Relaxed point defects in CsCuHfS3 (P21/m)

Each is one defect in a periodic cell, named by the atoms that it adds and removes. Nearby atoms may have rearranged, and its site needn't be the most stable one. Unless it was free, the lattice is the bulk crystal's, which may come from another functional.

One S vacancy (Cs8Cu8Hf8S23, charge +2), loosely relaxed in r2SCAN:
47
Lattice="-4.9736 0 -8.6526 9.0362 -7.5576 -0.0812 -9.0362 -7.5576 0.0812" pbc="T T T"
Hf -8.505 -6.614 -7.705
S 2.254 -8.526 -7.482
S -1.193 -12.374 -7.434
S -6.781 -12.262 -7.398
S -6.789 -8.456 -7.396
S -1.214 -8.507 -7.448
S -10.226 -8.416 -7.352
S -6.789 -4.772 -7.392
S -1.216 -4.721 -7.448
Hf 0.539 -10.374 -7.323
Hf 0.547 -6.613 -7.288
Hf -8.496 -10.414 -7.242
Cs -4.045 -14.166 -6.419
Cs -3.888 -10.413 -6.352
Cs -3.942 -6.607 -6.387
Cs -3.896 -2.806 -6.362
Cu -7.072 -8.878 -5.225
Cu 1.686 -8.524 -5.249
Cu 1.686 -4.708 -5.246
Cu -7.072 -4.347 -5.222
S 0.337 -10.436 -4.839
S 0.386 -6.618 -4.833
S 0.341 -2.792 -4.839
S 3.675 -8.501 -3.874
S -5.362 -12.288 -3.791
S -5.354 -8.553 -3.808
S -5.357 -4.677 -3.806
Cu 2.356 -6.618 -3.471
Cu 2.32 -10.307 -3.4
Cu -6.711 -10.479 -3.32
Cu -6.3 -6.617 -3.306
Cs -1.02 -8.526 -2.305
Cs -1.026 -4.723 -2.314
Cs -1.062 -12.294 -2.241
Cs -1.073 -0.955 -2.248
Hf 3.495 -8.464 -1.408
S -3.748 -6.618 -1.398
Hf 3.493 -4.774 -1.408
Hf -5.615 -8.602 -1.31
S 5.266 -6.618 -1.261
Hf -5.615 -4.636 -1.31
S -3.802 -10.386 -1.18
S 1.748 -10.378 -1.193
S -7.252 -6.619 -1.237
S 1.766 -6.619 -1.237
S -3.8 -2.853 -1.18
S 1.745 -2.857 -1.196

One S vacancy (Cs8Cu8Hf8S23, charge -2), loosely relaxed in r2SCAN:
47
Lattice="-4.9736 0 -8.6526 9.0362 -7.5576 -0.0812 -9.0362 -7.5576 0.0812" pbc="T T T"
S -6.694 -8.504 -7.459
S 2.219 -8.51 -7.464
Hf -8.478 -6.699 -7.453
S -1.216 -12.362 -7.445
S -6.759 -12.267 -7.389
S -1.199 -8.512 -7.442
S -6.75 -4.726 -7.424
S -1.243 -4.687 -7.434
Hf 0.566 -10.489 -7.307
S -10.296 -8.453 -7.349
Hf 0.534 -6.528 -7.297
Hf -8.481 -10.297 -7.248
Cs -4.043 -14.164 -6.443
Cs -3.972 -10.385 -6.399
Cs -3.992 -6.607 -6.408
Cs -4.001 -2.828 -6.416
Cu -7.428 -7.98 -5.252
Cu -7.471 -5.307 -5.26
Cu 1.678 -8.583 -5.23
Cu 1.698 -4.652 -5.237
S 0.429 -10.591 -4.829
S -8.591 -10.19 -4.769
S 0.393 -6.602 -4.815
S 3.696 -8.513 -3.879
S -5.353 -12.267 -3.797
S -5.347 -8.503 -3.802
S -5.359 -4.741 -3.806
Cu 2.373 -10.428 -3.466
Cu 2.386 -6.621 -3.471
Cu -6.68 -10.361 -3.399
Cu -6.692 -6.624 -3.393
Cs -0.951 -8.549 -2.28
Cs -0.971 -4.705 -2.268
Cs -0.951 -12.324 -2.196
Cs -0.995 -0.922 -2.244
Hf 3.526 -8.474 -1.387
Hf -5.52 -4.812 -1.356
Hf 3.526 -4.62 -1.385
Hf -5.508 -8.534 -1.346
S -3.667 -6.631 -1.28
S -3.69 -10.397 -1.194
S 1.838 -10.4 -1.222
S -7.274 -6.627 -1.182
S 1.808 -6.619 -1.239
S 5.295 -6.595 -1.241
S -3.755 -2.851 -1.161
S 1.748 -2.82 -1.24

One S vacancy (Cs8Cu8Hf8S23, charge -1, atomic moments summing to 0.6 μB), relaxed in r2SCAN:
47
Lattice="-4.9736 0 -8.6526 9.0362 -7.5576 -0.0812 -9.0362 -7.5576 0.0812" pbc="T T T"
S -6.726 -8.502 -7.454
S 2.245 -8.51 -7.464
S -6.772 -12.274 -7.387
S -1.208 -12.347 -7.44
S -1.203 -8.515 -7.435
S -10.262 -8.449 -7.351
Hf -8.478 -6.652 -7.439
S -6.756 -4.719 -7.429
S -1.217 -4.7 -7.433
Hf 0.569 -10.453 -7.294
Hf 0.541 -6.58 -7.288
Hf -8.466 -10.326 -7.226
Cs -4.023 -14.166 -6.423
Cs -3.967 -10.383 -6.382
Cs -3.987 -6.609 -6.395
Cs -3.979 -2.828 -6.394
Cu -7.421 -7.96 -5.256
Cu -7.442 -5.303 -5.258
Cu 1.683 -8.577 -5.23
Cu 1.692 -4.661 -5.235
S 0.433 -10.575 -4.832
S -8.588 -10.202 -4.766
S 0.395 -6.61 -4.815
S 3.692 -8.513 -3.879
S -5.35 -12.275 -3.799
S -5.36 -8.499 -3.809
S -5.366 -4.735 -3.808
Cu 2.373 -10.417 -3.47
Cu 2.384 -6.623 -3.47
Cu -6.669 -10.374 -3.4
Cu -6.688 -6.619 -3.383
Cs -0.978 -8.552 -2.299
Cs -0.984 -4.704 -2.291
Cs -1 -0.926 -2.26
Cs -0.97 -12.322 -2.234
Hf -5.52 -8.517 -1.365
Hf 3.518 -8.507 -1.398
Hf -5.526 -4.765 -1.366
Hf 3.518 -4.671 -1.4
S -3.69 -6.623 -1.277
S -3.727 -10.398 -1.184
S 1.812 -10.401 -1.23
S -7.258 -6.62 -1.172
S 1.809 -6.619 -1.236
S 5.28 -6.61 -1.24
S -3.753 -2.845 -1.167
S 1.774 -2.831 -1.241

One Cs vacancy (Cs7Cu8Hf8S24, charge -1), loosely relaxed in r2SCAN:
47
Lattice="-4.9736 0 -8.6526 9.0362 -7.5576 -0.0812 -9.0362 -7.5576 0.0812" pbc="T T T"
S -1.161 -12.318 -7.501
S 2.235 -8.479 -7.487
S -1.245 -4.692 -7.451
S -6.802 -12.307 -7.405
S -10.197 -8.463 -7.419
S -6.716 -8.526 -7.416
S -1.252 -8.532 -7.449
S -6.724 -4.695 -7.418
Hf 0.556 -10.387 -7.32
Hf 0.522 -6.614 -7.305
Hf -8.474 -10.388 -7.237
Hf -8.433 -6.613 -7.245
Cs -3.923 -10.7 -6.387
Cs -3.933 -6.605 -6.377
Cs -3.922 -2.501 -6.389
Cu 1.657 -8.491 -5.258
Cu 1.66 -4.739 -5.258
Cu -7.292 -8.519 -5.186
Cu -7.293 -4.712 -5.185
S 0.374 -10.413 -4.846
S -8.594 -6.616 -4.78
S 0.311 -6.614 -4.839
S 0.377 -2.818 -4.845
S 3.624 -8.455 -3.876
S -5.402 -12.329 -3.8
S -5.3 -8.529 -3.834
S -5.303 -4.697 -3.832
Cu 2.374 -10.39 -3.486
Cu -6.653 -10.399 -3.407
Cu -6.611 -6.614 -3.416
Cu 2.275 -6.611 -3.447
Cs -1.026 -12.328 -2.265
Cs -1.018 -8.531 -2.266
Cs -1.021 -4.709 -2.269
Cs -1.023 -0.918 -2.262
Hf -5.509 -8.491 -1.363
Hf 3.473 -8.499 -1.425
Hf -5.509 -4.738 -1.362
Hf 3.472 -4.733 -1.427
S 1.79 -10.423 -1.254
S 5.242 -6.615 -1.256
S 1.79 -2.807 -1.259
S -3.765 -10.417 -1.205
S -7.211 -6.613 -1.191
S -3.715 -6.612 -1.227
S 1.741 -6.615 -1.205
S -3.765 -2.814 -1.207

One Hf vacancy (Cs8Cu8Hf7S24, charge -4), loosely relaxed in r2SCAN:
47
Lattice="-4.9736 0 -8.6526 9.0362 -7.5576 -0.0812 -9.0362 -7.5576 0.0812" pbc="T T T"
S -1.264 -12.113 -7.5
S -1.245 -8.451 -7.498
S 2.268 -8.428 -7.486
S -1.244 -4.785 -7.5
S -6.766 -12.361 -7.415
S -10.306 -8.67 -7.426
S -6.652 -8.739 -7.4
S -6.649 -4.48 -7.403
Hf 0.581 -10.481 -7.333
Hf -8.457 -10.305 -7.255
Hf 0.538 -6.615 -7.32
Cs -3.745 -14.163 -6.397
Cs -3.944 -10.383 -6.357
Cs -4.195 -6.602 -6.423
Cs -3.949 -2.848 -6.349
Cu 1.685 -8.479 -5.263
Cu 1.694 -4.76 -5.271
Cu -7.418 -8.504 -5.215
Cu -7.41 -4.735 -5.214
S 0.335 -10.34 -4.845
S 0.338 -6.614 -4.832
S 0.344 -2.901 -4.849
S -8.63 -6.618 -4.638
S 3.703 -8.484 -3.912
S -5.324 -12.308 -3.831
S -5.379 -8.527 -3.783
S -5.373 -4.708 -3.78
Cu -6.687 -10.432 -3.453
Cu 2.35 -10.369 -3.531
Cu 2.362 -6.615 -3.504
Cu -6.74 -6.619 -3.33
Cs -0.932 -12.306 -2.291
Cs -0.916 -0.95 -2.28
Cs -1.035 -8.514 -2.161
Cs -1.038 -4.739 -2.161
Hf 3.503 -8.528 -1.426
Hf 3.505 -4.708 -1.426
S 1.796 -10.368 -1.291
Hf -5.424 -8.437 -1.27
S -3.746 -6.62 -1.268
S 1.788 -6.616 -1.277
S 5.283 -6.621 -1.302
Hf -5.431 -4.797 -1.264
S 1.8 -2.867 -1.294
S -3.727 -10.443 -1.237
S -3.732 -2.79 -1.235
S -7.217 -6.621 -1.07

One Hf vacancy (Cs8Cu8Hf7S24, charge -3, atomic moments summing to 0.8 μB), loosely relaxed in r2SCAN:
47
Lattice="-4.9736 0 -8.6526 9.0362 -7.5576 -0.0812 -9.0362 -7.5576 0.0812" pbc="T T T"
S -1.255 -12.141 -7.507
S -1.241 -8.458 -7.506
S 2.264 -8.427 -7.484
S -1.238 -4.764 -7.487
S -6.765 -12.341 -7.401
Hf 0.573 -10.466 -7.366
S -6.654 -8.717 -7.383
S -10.292 -8.641 -7.392
S -6.64 -4.46 -7.422
Hf -8.446 -10.295 -7.256
Hf 0.535 -6.606 -7.32
Cs -3.789 -14.164 -6.405
Cs -3.93 -10.38 -6.364
Cs -4.139 -6.603 -6.443
Cs -3.933 -2.833 -6.33
Cu 1.666 -8.49 -5.262
Cu 1.688 -4.75 -5.257
Cu -7.412 -4.737 -5.262
Cu -7.368 -8.488 -5.17
S 0.332 -10.392 -4.862
S 0.335 -6.612 -4.829
S 0.361 -2.845 -4.83
S -8.594 -6.608 -4.675
S 3.688 -8.491 -3.916
S -5.323 -12.304 -3.823
S -5.364 -8.542 -3.77
S -5.429 -4.737 -3.807
Cu 2.338 -10.359 -3.533
Cu 2.357 -6.617 -3.504
Cu -6.679 -10.461 -3.441
Cu -6.719 -6.692 -3.407
Cs -0.951 -12.314 -2.249
Cs -1.037 -8.509 -2.177
Cs -1.036 -4.746 -2.173
Cs -0.942 -0.949 -2.228
Hf 3.488 -8.515 -1.434
Hf 3.505 -4.721 -1.412
S 1.791 -10.372 -1.292
S -3.758 -6.613 -1.281
S 1.773 -6.614 -1.278
S 5.288 -6.624 -1.302
Hf -5.439 -4.793 -1.25
S 1.81 -2.867 -1.276
S -3.748 -2.802 -1.258
S -3.729 -10.433 -1.221
Hf -5.422 -8.436 -1.215
S -7.223 -6.63 -1.105

One interstitial S atom (Cs8Cu8Hf8S25, charge -2), loosely relaxed in r2SCAN:
49
Lattice="-4.9736 0 -8.6526 9.0362 -7.5576 -0.0812 -9.0362 -7.5576 0.0812" pbc="T T T"
S -6.737 -12.277 -7.366
S -1.143 -12.24 -7.414
S -6.73 -8.504 -7.363
S -1.201 -8.505 -7.365
S -1.138 -4.764 -7.413
S -6.737 -4.727 -7.38
S -10.286 -8.504 -7.349
S 2.236 -8.505 -7.272
Hf -8.46 -10.403 -7.231
Hf 0.588 -10.364 -7.191
Hf -8.454 -6.598 -7.228
Hf 0.593 -6.638 -7.191
Cs -4.04 -14.156 -6.691
Cs -4.025 -2.84 -6.664
Cs -3.928 -10.371 -6.301
Cs -3.925 -6.623 -6.318
Cu 1.788 -4.769 -5.21
Cu -7.338 -8.499 -5.143
Cu 1.646 -8.504 -5.08
Cu -7.214 -4.675 -5.141
S -8.564 -6.55 -4.757
S 0.457 -2.888 -4.836
S 0.402 -10.441 -4.713
S 0.385 -6.575 -4.713
S -5.181 -12.37 -3.852
S 3.762 -8.499 -3.871
S -5.149 -4.617 -3.852
S -5.504 -8.506 -3.643
Cu 2.453 -10.375 -3.423
Cu 2.44 -6.633 -3.433
Cu -6.55 -6.441 -3.388
Cs -1.801 -0.939 -3.425
Cu -6.589 -10.555 -3.348
Cs -0.951 -12.42 -2.154
Cs -0.948 -4.585 -2.151
Cs -0.953 -8.507 -2.141
Hf 3.56 -8.506 -1.379
Hf 3.81 -4.798 -1.431
Hf -5.221 -4.65 -1.345
S 1.912 -10.347 -1.195
Hf -6.195 -8.499 -1.208
S 1.909 -6.662 -1.204
S -7.11 -6.1 -1.198
S 1.922 -3.346 -1.233
S -3.742 -10.362 -1.15
S -3.747 -6.653 -1.147
S 5.436 -6.738 -1.149
S -3.591 -2.711 -1.071
S 0.373 -0.944 -0.919

One interstitial S atom (Cs8Cu8Hf8S25, charge -1, atomic moments summing to 0.7 μB), loosely relaxed in r2SCAN:
49
Lattice="-4.9736 0 -8.6526 9.0362 -7.5576 -0.0812 -9.0362 -7.5576 0.0812" pbc="T T T"
S -6.735 -12.272 -7.379
S -1.154 -12.247 -7.406
S -6.734 -8.503 -7.35
S -1.186 -8.503 -7.381
S -1.153 -4.756 -7.408
S -6.733 -4.73 -7.383
S -10.265 -8.501 -7.287
S 2.255 -8.503 -7.346
Hf -8.456 -10.398 -7.203
Hf 0.592 -10.374 -7.215
Hf -8.449 -6.6 -7.202
Hf 0.597 -6.628 -7.216
Cs -4.018 -14.151 -6.602
Cs -4.001 -2.852 -6.582
Cs -3.926 -10.374 -6.304
Cs -3.923 -6.625 -6.309
Cu 1.787 -4.765 -5.221
Cu -7.336 -8.5 -5.125
Cu 1.688 -8.502 -5.142
Cu -7.226 -4.678 -5.143
S 0.459 -2.889 -4.813
S 0.415 -10.417 -4.743
S -8.564 -6.552 -4.735
S 0.405 -6.593 -4.745
S 3.752 -8.5 -3.865
S -5.204 -12.357 -3.824
S -5.183 -4.633 -3.822
S -5.456 -8.506 -3.67
Cu -6.584 -10.537 -3.355
Cu 2.436 -10.375 -3.43
Cu 2.431 -6.63 -3.437
Cu -6.558 -6.463 -3.381
Cs -1.815 -0.938 -3.423
Cs -0.994 -12.339 -2.2
Cs -0.983 -8.507 -2.158
Cs -0.995 -4.673 -2.194
Hf 3.55 -8.503 -1.378
Hf 3.725 -4.799 -1.404
Hf -5.307 -4.651 -1.323
S 1.891 -10.349 -1.2
Hf -5.937 -8.5 -1.208
S 1.886 -6.657 -1.207
S 5.41 -6.695 -1.177
S -7.171 -6.193 -1.195
S 1.858 -3.251 -1.249
S -3.791 -10.343 -1.133
S -3.789 -6.664 -1.131
S -3.62 -2.751 -1.098
S -8.404 -8.511 -0.86

One interstitial Cs atom (Cs9Cu8Hf8S24, charge +1), relaxed in r2SCAN:
49
Lattice="-4.9736 0 -8.6526 9.0362 -7.5576 -0.0812 -9.0362 -7.5576 0.0812" pbc="T T T"
S -1.211 -12.294 -7.5
S -1.228 -8.501 -7.492
S -1.21 -4.707 -7.503
S -6.795 -12.28 -7.44
S -10.256 -8.499 -7.433
S -6.759 -8.501 -7.409
S -6.794 -4.72 -7.441
Hf 0.502 -10.4 -7.293
S 2.206 -8.501 -7.325
Hf 0.502 -6.597 -7.294
Hf -8.464 -10.384 -7.247
Hf -8.463 -6.614 -7.245
Cs -4.129 -14.032 -6.69
Cs -4.127 -2.956 -6.683
Cs -3.919 -10.356 -6.39
Cs -3.917 -6.634 -6.393
Cu 1.72 -4.746 -5.279
Cu -7.336 -8.506 -5.176
Cu 1.547 -8.502 -5.158
Cu -7.312 -4.701 -5.199
S 0.316 -10.437 -4.832
S -8.602 -6.594 -4.756
S 0.316 -6.569 -4.833
S 0.426 -2.855 -4.839
Cs -2.26 -0.939 -4.364
S -5.3 -12.317 -3.874
S -5.309 -8.501 -3.866
S 3.572 -8.501 -3.938
S -5.299 -4.683 -3.874
Cu 2.333 -10.425 -3.485
Cu 2.333 -6.579 -3.485
Cu -6.589 -10.412 -3.441
Cu -6.586 -6.591 -3.44
Cs -0.987 -12.29 -2.286
Cs -0.983 -8.508 -2.255
Cs -0.985 -4.724 -2.282
Hf 3.501 -8.505 -1.46
Hf 3.594 -4.761 -1.483
Cs -0.628 -0.953 -1.473
Hf -5.424 -8.504 -1.414
Hf -5.443 -4.69 -1.401
S 5.337 -6.666 -1.302
S 1.919 -2.873 -1.296
S -3.695 -10.399 -1.214
S 1.829 -10.415 -1.25
S -7.119 -6.575 -1.216
S -3.695 -6.606 -1.213
S 1.83 -6.591 -1.25
S -3.697 -2.784 -1.222

One interstitial Hf atom (Cs8Cu8Hf9S24, charge +4), relaxed in r2SCAN:
49
Lattice="-4.9736 0 -8.6526 9.0362 -7.5576 -0.0812 -9.0362 -7.5576 0.0812" pbc="T T T"
Hf 0.271 -10.405 -7.651
S -6.707 -12.339 -7.489
S -1.242 -12.325 -7.471
S -10.228 -8.585 -7.454
S -6.711 -8.458 -7.488
S -1.235 -8.477 -7.472
S -1.183 -4.657 -7.536
S 2.262 -8.634 -7.39
Hf 0.49 -6.444 -7.382
Hf -8.344 -10.398 -7.302
Hf -8.551 -6.796 -7.299
S -6.778 -4.616 -7.313
Cs -3.931 -14.261 -6.443
Cs -3.931 -6.531 -6.435
Cs -3.954 -10.394 -6.303
Hf -6.237 -2.842 -5.62
Cu -7.252 -8.501 -5.255
Cu 1.788 -4.741 -5.338
Cu 1.461 -8.156 -5.249
Cu -7.57 -5.09 -5.17
Cs -2.658 -2.856 -5.079
S 0.502 -10.401 -4.951
S 0.223 -6.417 -4.889
S 0.548 -2.846 -4.903
S -8.82 -6.823 -4.807
S 3.468 -8.607 -3.978
S -5.309 -12.35 -3.871
S -5.316 -8.455 -3.872
S -5.583 -4.636 -3.893
Cu 2.289 -6.538 -3.493
Cu -6.573 -10.407 -3.436
Cu -6.753 -6.71 -3.41
Cu 2.198 -10.386 -3.144
Cs -1.079 -12.316 -2.351
Cs -1.077 -8.498 -2.35
Cs -0.866 -4.74 -2.051
Cs -0.87 -0.97 -2.065
Hf 3.564 -4.689 -1.504
Hf -5.472 -8.566 -1.423
Hf 3.431 -8.435 -1.366
S -3.694 -10.403 -1.26
S 5.276 -6.688 -1.309
S 1.807 -6.597 -1.265
Hf -5.612 -4.818 -1.286
S -3.792 -2.849 -1.348
S 1.873 -2.849 -1.283
S -7.235 -6.654 -1.185
S -3.765 -6.561 -1.227
S 1.765 -10.401 -1.033

One interstitial Hf atom (Cs8Cu8Hf9S24, charge +3, atomic moments summing to 0.7 μB), relaxed in r2SCAN:
49
Lattice="-4.9736 0 -8.6526 9.0362 -7.5576 -0.0812 -9.0362 -7.5576 0.0812" pbc="T T T"
S -6.721 -12.329 -7.487
S -1.25 -12.334 -7.48
Hf 0.372 -10.403 -7.519
S -10.232 -8.577 -7.46
S -6.724 -8.471 -7.486
S -1.247 -8.467 -7.48
S -1.189 -4.665 -7.543
S 2.265 -8.56 -7.411
Hf 0.488 -6.482 -7.381
Hf -8.362 -10.4 -7.307
Hf -8.55 -6.76 -7.298
S -6.772 -4.684 -7.332
Cs -3.935 -14.255 -6.459
Cs -3.934 -6.54 -6.447
Cs -3.944 -10.396 -6.319
Hf -6.257 -2.841 -5.673
Cu -7.263 -8.502 -5.254
Cu 1.776 -4.74 -5.336
Cu 1.454 -8.16 -5.247
Cu -7.574 -5.086 -5.168
Cs -2.692 -2.85 -5.079
S 0.473 -10.401 -4.906
S 0.208 -6.419 -4.891
S 0.527 -2.845 -4.902
S -8.83 -6.82 -4.809
S 3.463 -8.603 -3.992
S -5.309 -12.345 -3.876
S -5.317 -8.462 -3.877
S -5.581 -4.64 -3.909
Cu 2.299 -6.542 -3.498
Cu -6.577 -10.408 -3.445
Cu -6.737 -6.702 -3.417
Cu 2.211 -10.396 -3.159
Cs -1.069 -12.318 -2.329
Cs -1.065 -8.497 -2.327
Cs -0.876 -0.968 -2.06
Cs -0.872 -4.738 -2.047
Hf 3.551 -4.705 -1.505
Hf -5.484 -8.551 -1.423
S -3.702 -10.403 -1.264
Hf 3.469 -8.477 -1.345
S 5.279 -6.682 -1.318
S 1.817 -6.61 -1.275
Hf -5.572 -4.777 -1.265
S -3.776 -2.847 -1.318
S 1.867 -2.848 -1.294
S -7.222 -6.641 -1.196
S -3.759 -6.569 -1.237
S 1.767 -10.402 -1.042

S in place of one Cs atom (Cs7Cu8Hf8S25, charge +1), loosely relaxed in r2SCAN:
48
Lattice="-4.9736 0 -8.6526 9.0362 -7.5576 -0.0812 -9.0362 -7.5576 0.0812" pbc="T T T"
S -1.15 -12.305 -7.566
S -10.207 -8.453 -7.468
S -6.713 -8.511 -7.484
S 2.247 -8.484 -7.483
S -6.7 -4.704 -7.493
S -6.777 -12.272 -7.429
Hf 0.623 -10.44 -7.375
S -1.24 -8.513 -7.394
S -1.223 -4.688 -7.43
Hf -8.45 -10.336 -7.296
Hf -8.443 -6.612 -7.32
Hf 0.615 -6.58 -7.3
Cs -3.9 -10.71 -6.495
Cs -3.916 -2.522 -6.473
Cs -3.964 -6.599 -6.444
Cu 1.622 -8.569 -5.252
Cu -7.298 -8.464 -5.255
Cu -7.295 -4.767 -5.29
Cu 1.719 -4.638 -5.251
S 0.325 -10.444 -4.911
S -8.613 -6.613 -4.851
S 0.361 -2.78 -4.903
S 0.445 -6.586 -4.844
S 4.634 -6.971 -4.624
S 3.578 -8.625 -3.895
S -5.332 -8.542 -3.886
S -5.293 -4.705 -3.893
S -5.376 -12.121 -3.806
Cu 2.586 -6.555 -3.627
Cu 2.159 -10.682 -3.546
Cu -6.75 -10.306 -3.472
Cu -6.626 -6.599 -3.492
Cs -1.08 -12.327 -2.335
Cs -1.012 -8.518 -2.324
Cs -1.036 -4.703 -2.34
Cs -1.035 -0.887 -2.316
Hf -5.523 -8.454 -1.387
S 1.837 -6.596 -1.376
Hf -5.5 -4.742 -1.395
S 1.824 -10.368 -1.331
S -7.215 -6.588 -1.254
S -3.729 -6.618 -1.306
Hf 3.497 -4.667 -1.294
S 1.783 -2.809 -1.293
S -3.773 -10.391 -1.241
Hf 3.546 -8.495 -1.188
S 5.238 -6.607 -1.24
S -3.758 -2.779 -1.24

S in place of one Cs atom (Cs7Cu8Hf8S25, charge -1), loosely relaxed in r2SCAN:
48
Lattice="-4.9736 0 -8.6526 9.0362 -7.5576 -0.0812 -9.0362 -7.5576 0.0812" pbc="T T T"
S -1.164 -12.338 -7.55
S -1.257 -8.557 -7.465
S -10.178 -8.498 -7.475
S -6.717 -8.538 -7.498
S 2.219 -8.505 -7.529
S -6.719 -4.706 -7.484
S -6.808 -12.345 -7.439
Hf 0.545 -10.421 -7.358
S -1.252 -4.705 -7.435
Hf -8.439 -10.4 -7.295
Hf 0.527 -6.661 -7.325
Hf -8.44 -6.614 -7.299
Cs -3.958 -10.588 -6.548
Cs -3.946 -6.595 -6.398
Cs -3.939 -2.391 -6.407
Cu -7.262 -8.52 -5.263
Cu 1.638 -8.515 -5.293
Cu 1.711 -4.777 -5.294
Cu -7.277 -4.732 -5.254
S 0.375 -10.45 -4.894
S 0.314 -6.631 -4.852
S 0.441 -2.853 -4.895
S -8.563 -6.638 -4.834
S -3.612 -13.083 -4.577
S -5.25 -8.552 -3.883
S 3.563 -8.506 -3.867
S 3.63 -4.896 -3.874
S -5.306 -4.705 -3.871
Cu -6.625 -10.35 -3.494
Cu 2.326 -10.44 -3.496
Cu -6.582 -6.649 -3.476
Cu 2.232 -6.679 -3.409
Cs -1.064 -8.59 -2.359
Cs -1.139 -0.904 -2.433
Cs -1.035 -12.345 -2.315
Cs -1.039 -4.715 -2.315
Hf 3.431 -8.557 -1.43
Hf -5.491 -8.529 -1.408
Hf -5.528 -4.758 -1.4
S 1.775 -2.85 -1.366
S 1.75 -10.474 -1.274
S -7.196 -6.671 -1.255
S -3.732 -6.641 -1.285
S 5.176 -6.642 -1.256
Hf 3.442 -4.77 -1.314
S -3.781 -10.485 -1.237
S 1.7 -6.649 -1.186
S -3.783 -2.827 -1.242

S in place of one Cs atom (Cs7Cu8Hf8S25, charge -3), loosely relaxed in r2SCAN:
48
Lattice="-4.9736 0 -8.6526 9.0362 -7.5576 -0.0812 -9.0362 -7.5576 0.0812" pbc="T T T"
S -4.513 -14.102 -8.309
S -1.122 -12.385 -7.516
S -6.695 -8.607 -7.38
S -1.366 -8.603 -7.392
S 2.06 -8.463 -7.365
S -10.161 -8.401 -7.423
S -6.683 -4.643 -7.39
S -1.369 -4.649 -7.386
S -6.989 -12.342 -7.274
Hf 0.511 -10.425 -7.278
Hf -8.538 -10.382 -7.189
Hf -8.365 -6.618 -7.218
Hf 0.36 -6.628 -7.218
Cs -4.004 -10.985 -6.483
Cs -3.994 -2.239 -6.472
Cs -3.967 -6.628 -6.346
Cu -7.249 -8.534 -5.155
Cu -7.238 -4.714 -5.164
Cu 1.527 -8.495 -5.149
Cu 1.509 -4.755 -5.14
S 0.335 -10.478 -4.79
S 0.319 -2.77 -4.781
S -8.512 -6.619 -4.735
S 0.156 -6.633 -4.728
S -5.221 -8.626 -3.885
S -5.207 -4.626 -3.896
S 3.558 -8.435 -3.831
S 3.556 -4.811 -3.827
Cu 2.371 -10.403 -3.468
Cu -6.331 -6.621 -3.472
Cu -6.674 -10.412 -3.381
Cu 2.181 -6.625 -3.371
Cs -0.992 -8.61 -2.175
Cs -0.999 -4.642 -2.194
Cs -0.989 -12.373 -2.132
Cs -0.937 -0.859 -2.071
Hf 3.426 -8.565 -1.374
Hf -5.407 -8.376 -1.382
Hf -5.393 -4.858 -1.398
Hf 3.426 -4.692 -1.369
S -3.74 -10.466 -1.154
S 1.823 -10.491 -1.243
S -3.512 -6.62 -1.196
S 5.169 -6.623 -1.167
S -3.727 -2.77 -1.169
S 1.82 -2.753 -1.235
S -7.045 -6.603 -1.129
S 1.708 -6.622 -1.131

S in place of one Cs atom (Cs7Cu8Hf8S25, charge -2, atomic moments summing to 0.6 μB), loosely relaxed in r2SCAN:
48
Lattice="-4.9736 0 -8.6526 9.0362 -7.5576 -0.0812 -9.0362 -7.5576 0.0812" pbc="T T T"
S -4.489 -14.088 -8.462
S -1.129 -12.371 -7.497
S -6.708 -8.589 -7.382
S -1.326 -8.589 -7.391
S 2.092 -8.474 -7.379
S -10.162 -8.416 -7.404
S -6.686 -4.659 -7.383
S -1.343 -4.662 -7.386
S -6.947 -12.329 -7.289
Hf 0.521 -10.421 -7.263
Hf -8.529 -10.393 -7.176
Hf -8.368 -6.612 -7.228
Hf 0.401 -6.62 -7.221
Cs -3.993 -10.943 -6.454
Cs -3.982 -2.309 -6.439
Cs -3.958 -6.626 -6.322
Cu -7.28 -8.549 -5.16
Cu 1.561 -8.496 -5.157
Cu -7.266 -4.701 -5.165
Cu 1.547 -4.745 -5.152
S 0.339 -10.46 -4.785
S -8.543 -6.621 -4.75
S 0.325 -2.787 -4.776
S 0.204 -6.628 -4.739
S -5.255 -4.667 -3.852
S -5.273 -8.581 -3.842
S 3.577 -8.455 -3.828
S -5.461 -12.35 -3.741
Cu -6.5 -6.62 -3.47
Cu -6.679 -10.404 -3.361
Cu 2.363 -10.409 -3.448
Cu 2.216 -6.626 -3.379
Cs -1.044 -12.352 -2.212
Cs -0.993 -8.591 -2.177
Cs -1.003 -4.661 -2.192
Cs -0.982 -0.88 -2.142
Hf -5.39 -8.458 -1.351
Hf 3.431 -8.542 -1.375
Hf -5.371 -4.779 -1.365
Hf 3.43 -4.715 -1.366
S 1.826 -10.483 -1.218
S -7.028 -6.609 -1.156
S -3.547 -6.626 -1.196
S 5.184 -6.623 -1.171
S -3.728 -2.766 -1.158
S 1.818 -2.766 -1.21
S -3.743 -10.465 -1.144
S 1.714 -6.622 -1.138
